Fr2LuAgI6 (Fm-3m)

Fr2LuAgI6 was derived from Fr2LuAgBr6 (Fm-3m; itself a constructed crystal) by replacing Br by I.

Method
We optimised the atoms and lattice with plane-wave r2SCAN in our DFT code, keeping the symmetry. We then ran the hybrid HSE06 (VASP) on the result. For comparison we relaxed it with PBEsol (our DFT code) and r2SCAN+SOC (our DFT code).

Computing times, on virtual CPUs of a shared AMD EPYC server
Method | k-points | One run
r2SCAN (our DFT code) | 4×4×4 | 54 s on 1 CPU
PBEsol (our DFT code) | 4×4×4 | 29 s on 1 CPU
r2SCAN+SOC (our DFT code) | 4×4×4 | 38 s on 4 CPUs
OFR2 (VASP) | 4×4×4 | not given
B3PW91 (VASP) | 2×2×2 | not given
HSE06 (VASP) | 2×2×2 | not given
One run is the wall time to compute the 10-atom cell from scratch, at fixed geometry with those k-points, plus any analysis of its bands, orbitals and charges, which differs between methods.

The formation energy's elemental references include the I2 molecule.

Structure
The crystal is cubic (Fm-3m). Its primitive cell in extended XYZ format, in Å:
10
Lattice="4.2555 6.0182 -4.2555 4.2555 6.0182 4.2555 8.511 0 0" pbc="T T T"
I 6.408 6.018 -2.103
I 10.614 6.018 2.103
I 6.408 6.018 2.103
I 10.614 6.018 -2.103
I 8.511 3.043 0
I 8.511 8.993 0
Ag 0 0 0
Lu 8.511 6.018 0
Fr 4.255 3.009 0
Fr 12.766 9.027 0

Lu has 6 I at 2.97 Å; Ag has 6 I at 3.04 Å.

Stability
At 0 K, r2SCAN finds no imaginary vibration at the zone centre, though PBEsol finds a vibration that is very soft or unstable.

Properties
Property | r2SCAN | HSE06 | PBEsol | r2SCAN+SOC
Band gap (eV) | 2.67 | 3.19 | 1.99 | 2.41
Formation energy (eV/atom) | −1.544 | n/a | −1.364 | −1.530
Volume per atom (Å³) | 43.59 | n/a | 41.13 | 43.55
Bulk modulus (GPa) | n/a | n/a | 23 | n/a
Harmonic-mean electron mass (m_e) | 0.245 | n/a | 0.213 | 0.244
Harmonic-mean hole mass (m_e) | 0.56 | n/a | 0.48 | 0.55

In r2SCAN the gap is indirect; the valence edge is mainly I p; the conduction edge is mainly Ag s and Lu s.